Relaxed structures: Pmmn TaNi3(010) on P6/mmm NbB2(10-11)

2 cells of TaNi3(010) on 3 of NbB2(10-11), with [101] along [1-10-1]; the film is strained by +3.4% and +1.7% in the plane and −1.4% along its normal. The learned potential PET-MAD placed the film on the substrate, for up to three pairs of terminations. DFT then relaxed up to 6 Å on each side of the interface, with the rest of the substrate held and the rest of the film rigid, and the same atoms of each slab alone.

The interface (36 B, 18 Nb, 30 Ni and 10 Ta atoms), relaxed in r2SCAN+rVV10:
94
Lattice="-4.6474 -4.2684 0 4.6474 -4.2684 0 0 0 38.4" pbc="T T F"
B 0.002 -6.623 7.409
B -1.547 -2.355 7.409
B 1.551 -2.355 7.409
B -1.548 -5.993 7.815
B 1.55 -5.993 7.815
Nb -3.096 -4.146 7.799
Nb 0.002 -4.146 7.799
Nb 3.1 -4.146 7.799
B 0.001 -1.725 7.815
B -1.548 -4.895 9.438
B 1.55 -4.895 9.438
B 0.001 -0.627 9.438
Nb 0.001 -6.731 9.802
Nb -1.548 -2.463 9.802
Nb 1.55 -2.463 9.802
B -3.098 -4.322 10.13
B 0 -4.322 10.13
B 3.098 -4.322 10.13
B -3.098 -3.189 11.527
B 0 -3.189 11.527
B 3.098 -3.189 11.527
Nb -1.548 -5.044 11.876
Nb 1.55 -5.044 11.876
Nb 0.001 -0.776 11.876
B 0 -6.913 12.226
B -1.549 -2.645 12.226
B 1.549 -2.645 12.226
B 0 -5.789 13.617
B -1.549 -1.52 13.617
B 1.549 -1.52 13.617
Nb -3.099 -3.364 13.944
Nb 0.003 -3.357 13.949
Nb 3.1 -3.369 13.951
B -1.551 -5.222 14.313
B 1.549 -5.22 14.32
B 0.004 -0.954 14.315
B -0.001 -8.353 15.708
B -1.54 -4.083 15.697
B 1.553 -4.084 15.723
Nb -0.005 -5.95 16.047
Nb -1.545 -1.663 16.044
Nb 1.564 -1.671 16.068
B -3.094 -3.522 16.382
B 0.009 -3.519 16.398
B 3.095 -3.52 16.429
B 1.566 -6.632 17.753
B 0.011 -2.391 17.85
B -1.556 -6.658 17.88
Nb -1.546 -4.208 18.049
Nb 0.04 -8.464 18.074
Nb 1.525 -4.244 18.117
B -1.51 -1.836 18.449
B 0.028 -6.118 18.497
B 1.509 -1.803 18.572
Ni 1.747 -6.807 19.732
Ni 2.631 -2.759 19.927
Ni -0.5 -5.097 20.081
Ni 3.596 -5.099 20.107
Ta -3.076 -4.882 20.964
Ni 0.077 -2.79 20.999
Ni -0.007 -7.189 21.201
Ta 1.533 -4.8 21.329
Ni -2.196 -2.774 22.24
Ni -0.76 -4.884 22.425
Ni 2.497 -2.721 22.406
Ni -0.669 -0.697 22.44
Ta 0.225 -7.038 23.599
Ni -2.934 -4.895 23.571
Ta 0.205 -2.775 23.56
Ni 1.787 -4.904 23.683
Ni -2.125 -2.781 24.809
Ni -0.696 -4.896 24.869
Ni 2.497 -2.748 24.858
Ni -0.677 -0.637 24.877
Ni 0.067 -7.036 26.09
Ta -3.055 -4.902 26.088
Ta 1.592 -4.902 26.088
Ni 0.067 -2.767 26.09
Ni -0.691 -4.902 27.324
Ni 3.956 -4.902 27.324
Ni -2.143 -2.766 27.34
Ni 2.505 -2.766 27.34
Ta 0.213 -7.035 28.613
Ni -2.9 -4.9 28.559
Ni 1.747 -4.9 28.559
Ta 0.213 -2.767 28.613
Ni -0.723 -4.902 29.864
Ni 3.925 -4.901 29.864
Ni -2.135 -2.766 29.859
Ni 2.512 -2.766 29.859
Ta -3.114 -4.901 30.883
Ta 1.534 -4.901 30.883
Ni 0.122 -7.034 31.017
Ni 0.122 -2.766 31.017

The strained slab of Pmmn TaNi3(010) alone (30 Ni and 10 Ta atoms), relaxed in r2SCAN+rVV10:
40
Lattice="-4.6474 -4.2684 0 4.6474 -4.2684 0 0 0 24" pbc="T T F"
Ni -0.774 -4.915 6.509
Ni 3.873 -4.915 6.509
Ni -2.094 -2.781 6.569
Ni 2.554 -2.781 6.569
Ni 0.131 -7.049 7.468
Ni 0.131 -2.78 7.468
Ta -3.068 -4.915 7.63
Ta 1.579 -4.915 7.63
Ni -0.675 -4.914 8.87
Ni -2.104 -2.78 8.904
Ni 2.543 -2.78 8.904
Ni -0.675 -0.646 8.87
Ta 0.267 -7.048 10.039
Ta 0.267 -2.78 10.039
Ni -2.872 -4.914 10.09
Ni 1.776 -4.914 10.09
Ni -0.657 -4.913 11.321
Ni -2.107 -2.779 11.327
Ni 2.54 -2.779 11.327
Ni -0.657 -0.645 11.321
Ni 0.093 -7.047 12.556
Ta -3.029 -4.913 12.554
Ta 1.618 -4.913 12.554
Ni 0.093 -2.778 12.556
Ni -0.665 -4.913 13.791
Ni -2.117 -2.777 13.806
Ni 2.531 -2.777 13.806
Ni -0.665 -0.644 13.791
Ni -2.874 -4.911 15.026
Ni 1.773 -4.911 15.026
Ta 0.239 -7.046 15.079
Ta 0.239 -2.778 15.079
Ni -0.697 -4.912 16.33
Ni -2.109 -2.777 16.326
Ni 2.538 -2.777 16.326
Ni -0.697 -0.644 16.33
Ta -3.088 -4.912 17.349
Ta 1.56 -4.912 17.349
Ni 0.148 -7.045 17.483
Ni 0.148 -2.777 17.483

The interface (36 B, 18 Nb, 30 Ni and 10 Ta atoms), relaxed in r2SCAN+rVV10:
94
Lattice="-4.6474 -4.2684 0 4.6474 -4.2684 0 0 0 38.4" pbc="T T F"
B 0.002 -6.623 7.124
B -1.547 -2.355 7.124
B 1.551 -2.355 7.124
B -1.548 -5.993 7.53
B 1.55 -5.993 7.53
Nb -3.096 -4.146 7.514
Nb 0.002 -4.146 7.514
Nb 3.1 -4.146 7.514
B 0.001 -1.725 7.53
B -1.548 -4.895 9.152
B 1.55 -4.895 9.152
B 0.001 -0.627 9.152
Nb 0.001 -6.731 9.516
Nb -1.548 -2.463 9.516
Nb 1.55 -2.463 9.516
B -3.098 -4.322 9.845
B 0 -4.322 9.845
B 3.098 -4.322 9.845
B -3.098 -3.189 11.242
B 0 -3.189 11.242
B 3.098 -3.189 11.242
Nb -1.548 -5.044 11.591
Nb 1.55 -5.044 11.591
Nb 0.001 -0.776 11.591
B 0 -6.913 11.941
B -1.549 -2.645 11.941
B 1.549 -2.645 11.941
B 0 -5.789 13.332
B -1.549 -1.52 13.332
B 1.549 -1.52 13.332
Nb -3.098 -3.368 13.668
Nb 0.001 -3.365 13.666
Nb 3.096 -3.369 13.663
B -1.544 -5.217 14.029
B 1.545 -5.222 14.03
B -0.005 -0.95 14.027
B -0.003 -8.34 15.414
B -1.555 -4.084 15.441
B 1.545 -4.093 15.429
Nb 1.55 -1.664 15.737
Nb -0.007 -5.928 15.783
Nb -1.554 -1.677 15.755
B -3.096 -3.499 16.134
B -0.006 -3.534 16.127
B 3.087 -3.518 16.107
B 0.008 -2.329 17.416
B -1.568 -6.624 17.514
B 1.552 -6.617 17.581
Nb -0.034 -8.5 17.732
Nb 1.571 -4.257 17.811
Nb -1.567 -4.186 17.851
B 1.579 -1.745 18.141
B -0.077 -5.999 18.244
B -1.506 -1.789 18.331
Ni 0.259 -2.528 19.32
Ni 1.04 -6.955 19.515
Ni -1.68 -6.69 19.625
Ta -0.149 -4.76 20.493
Ni -1.642 -2.593 20.55
Ta -0.299 -0.366 20.57
Ni -2.468 -4.747 21.592
Ni 2.14 -4.688 21.658
Ni 0.747 -2.574 21.677
Ni 0.809 -6.857 21.825
Ta -1.575 -6.833 22.83
Ni -0.062 -4.723 22.928
Ni -0.047 -0.437 22.948
Ta -1.526 -2.585 22.952
Ni -2.476 -4.723 24.14
Ni 0.75 -2.587 24.143
Ni 0.69 -6.844 24.192
Ni 2.172 -4.709 24.155
Ni -1.729 -6.851 25.4
Ta -0.204 -4.718 25.398
Ni -1.73 -2.582 25.4
Ta -0.204 -0.449 25.398
Ni 0.709 -6.851 26.621
Ni -2.48 -4.717 26.648
Ni 2.168 -4.717 26.648
Ni 0.709 -2.582 26.621
Ta -1.57 -6.851 27.925
Ni -0.053 -4.716 27.876
Ta -1.57 -2.583 27.925
Ni -0.053 -0.448 27.876
Ni 0.762 -6.852 29.021
Ni 0.762 -2.584 29.021
Ni -2.513 -4.718 29.195
Ni 2.134 -4.718 29.195
Ta -0.237 -4.718 30.271
Ta -0.237 -0.45 30.271
Ni -1.648 -6.851 30.431
Ni -1.648 -2.583 30.431
Ni 0.747 -6.848 31.296
Ni 0.747 -2.58 31.296

The strained slab of Pmmn TaNi3(010) alone (30 Ni and 10 Ta atoms), relaxed in r2SCAN+rVV10:
40
Lattice="-4.6474 -4.2684 0 4.6474 -4.2684 0 0 0 25.6" pbc="T T F"
Ni 0.709 -6.862 6.918
Ni 0.709 -2.594 6.918
Ni -1.668 -6.864 7.754
Ni -1.668 -2.595 7.754
Ta -0.283 -4.73 7.936
Ta -0.283 -0.461 7.936
Ni -2.543 -4.73 9.012
Ni 2.104 -4.73 9.012
Ni 0.753 -6.864 9.181
Ni 0.753 -2.596 9.181
Ta -1.567 -6.864 10.275
Ni -0.063 -4.73 10.332
Ta -1.567 -2.596 10.275
Ni -0.063 -0.462 10.332
Ni 0.703 -6.864 11.576
Ni -2.496 -4.73 11.558
Ni 2.151 -4.73 11.558
Ni 0.703 -2.596 11.576
Ni -1.748 -6.864 12.804
Ta -0.222 -4.73 12.802
Ni -1.748 -2.595 12.804
Ta -0.222 -0.462 12.802
Ni 0.691 -6.864 14.025
Ni 0.691 -2.595 14.025
Ni -2.498 -4.73 14.051
Ni 2.149 -4.73 14.051
Ta -1.588 -6.864 15.329
Ni -0.071 -4.729 15.28
Ta -1.588 -2.596 15.329
Ni -0.071 -0.461 15.28
Ni 0.744 -6.865 16.425
Ni 0.744 -2.597 16.425
Ni -2.532 -4.731 16.599
Ni 2.116 -4.731 16.599
Ta -0.256 -4.731 17.675
Ta -0.256 -0.463 17.675
Ni -1.667 -6.864 17.834
Ni -1.667 -2.596 17.834
Ni 0.729 -6.861 18.7
Ni 0.729 -2.593 18.7

The interface (36 B, 18 Nb, 30 Ni and 10 Ta atoms), relaxed in r2SCAN+rVV10:
94
Lattice="-4.6474 -4.2684 0 4.6474 -4.2684 0 0 0 38.4" pbc="T T F"
B 0.002 -6.623 7.291
B -1.547 -2.355 7.291
B 1.551 -2.355 7.291
B -1.548 -5.993 7.697
B 1.55 -5.993 7.697
Nb -3.096 -4.146 7.681
Nb 0.002 -4.146 7.681
Nb 3.1 -4.146 7.681
B 0.001 -1.725 7.697
B -1.548 -4.895 9.32
B 1.55 -4.895 9.32
B 0.001 -0.627 9.32
Nb 0.001 -6.731 9.684
Nb -1.548 -2.463 9.684
Nb 1.55 -2.463 9.684
B -3.098 -4.322 10.012
B 0 -4.322 10.012
B 3.098 -4.322 10.012
B -3.098 -3.189 11.41
B 0 -3.189 11.41
B 3.098 -3.189 11.41
Nb -1.548 -5.044 11.758
Nb 1.55 -5.044 11.758
Nb 0.001 -0.776 11.758
B 0 -6.913 12.108
B -1.549 -2.645 12.108
B 1.549 -2.645 12.108
B 0 -5.789 13.499
B -1.549 -1.52 13.499
B 1.549 -1.52 13.499
Nb -3.095 -3.36 13.828
Nb 0 -3.362 13.843
Nb 3.097 -3.366 13.839
B -1.549 -5.224 14.208
B 1.546 -5.22 14.203
B 0.005 -0.954 14.196
B 0.001 -8.351 15.572
B -1.545 -4.094 15.608
B 1.552 -4.092 15.604
Nb -0.004 -5.936 15.932
Nb -1.539 -1.672 15.903
Nb 1.556 -1.675 15.959
B -3.097 -3.521 16.276
B 0.011 -3.535 16.321
B 3.093 -3.503 16.292
B 1.553 -6.676 17.702
B 0.01 -2.391 17.739
B -1.549 -6.643 17.786
Nb -0.022 -8.49 17.912
Nb -1.556 -4.249 18.016
Nb 1.589 -4.215 18.002
B -1.568 -1.832 18.214
B 0.067 -6.073 18.361
B 1.521 -1.812 18.519
Ni 0.397 -4.803 20.091
Ni -3.598 -4.743 20.066
Ta -1.153 -6.808 20.155
Ta -0.623 -2.369 20.183
Ni 1.392 -6.804 21.332
Ni 2.792 -4.685 21.324
Ni -1.71 -4.573 21.389
Ni 1.428 -2.569 21.482
Ni -0.983 -6.809 22.617
Ta 0.498 -4.688 22.616
Ta -4.149 -4.643 22.554
Ni -1.054 -2.509 22.62
Ni -1.791 -4.659 23.849
Ni 2.866 -4.657 23.829
Ni 1.415 -6.803 23.851
Ni 1.425 -2.52 23.884
Ta -0.862 -6.794 25.095
Ni -4.007 -4.658 25.08
Ni 0.652 -4.666 25.096
Ta -0.854 -2.526 25.086
Ni 1.411 -6.795 26.322
Ni -1.79 -4.657 26.329
Ni 2.858 -4.657 26.329
Ni 1.411 -2.527 26.322
Ni -1.02 -6.792 27.563
Ta -4.153 -4.66 27.602
Ta 0.494 -4.66 27.602
Ni -1.02 -2.524 27.563
Ni 1.413 -6.792 28.77
Ni -1.786 -4.657 28.752
Ni 2.861 -4.657 28.752
Ni 1.413 -2.523 28.77
Ta -0.857 -6.791 30.022
Ta -0.857 -2.522 30.022
Ni -4.02 -4.657 30.132
Ni 0.627 -4.657 30.132
Ni 1.503 -6.789 31.132
Ni -1.792 -4.656 31.105
Ni 2.855 -4.656 31.105
Ni 1.503 -2.521 31.132

The strained slab of Pmmn TaNi3(010) alone (30 Ni and 10 Ta atoms), relaxed in r2SCAN+rVV10:
40
Lattice="-4.6474 -4.2684 0 4.6474 -4.2684 0 0 0 24" pbc="T T F"
Ni -4 -4.702 6.499
Ni 0.647 -4.702 6.499
Ta -0.731 -6.836 6.674
Ta -0.731 -2.568 6.674
Ni 1.505 -6.836 7.696
Ni -1.752 -4.702 7.674
Ni 2.895 -4.702 7.674
Ni 1.505 -2.568 7.696
Ta -4.114 -4.702 8.908
Ta 0.533 -4.702 8.908
Ni -0.992 -6.836 8.982
Ni -0.992 -2.568 8.982
Ni 1.456 -6.836 10.209
Ni -1.759 -4.702 10.193
Ni 2.888 -4.702 10.193
Ni 1.456 -2.568 10.209
Ni -3.969 -4.702 11.432
Ni 0.678 -4.702 11.432
Ta -0.819 -6.835 11.457
Ta -0.819 -2.567 11.457
Ni 1.447 -6.838 12.675
Ni -1.753 -4.699 12.681
Ni 2.894 -4.699 12.681
Ni 1.447 -2.569 12.675
Ni -0.984 -6.835 13.915
Ni -0.984 -2.566 13.915
Ta -4.117 -4.702 13.954
Ta 0.53 -4.702 13.954
Ni 1.449 -6.834 15.122
Ni -1.749 -4.7 15.105
Ni 2.898 -4.7 15.105
Ni 1.449 -2.566 15.122
Ta -0.821 -6.833 16.374
Ta -0.821 -2.565 16.374
Ni -3.984 -4.699 16.484
Ni 0.663 -4.699 16.484
Ni 1.54 -6.832 17.484
Ni -1.756 -4.699 17.457
Ni 2.891 -4.699 17.457
Ni 1.54 -2.564 17.484
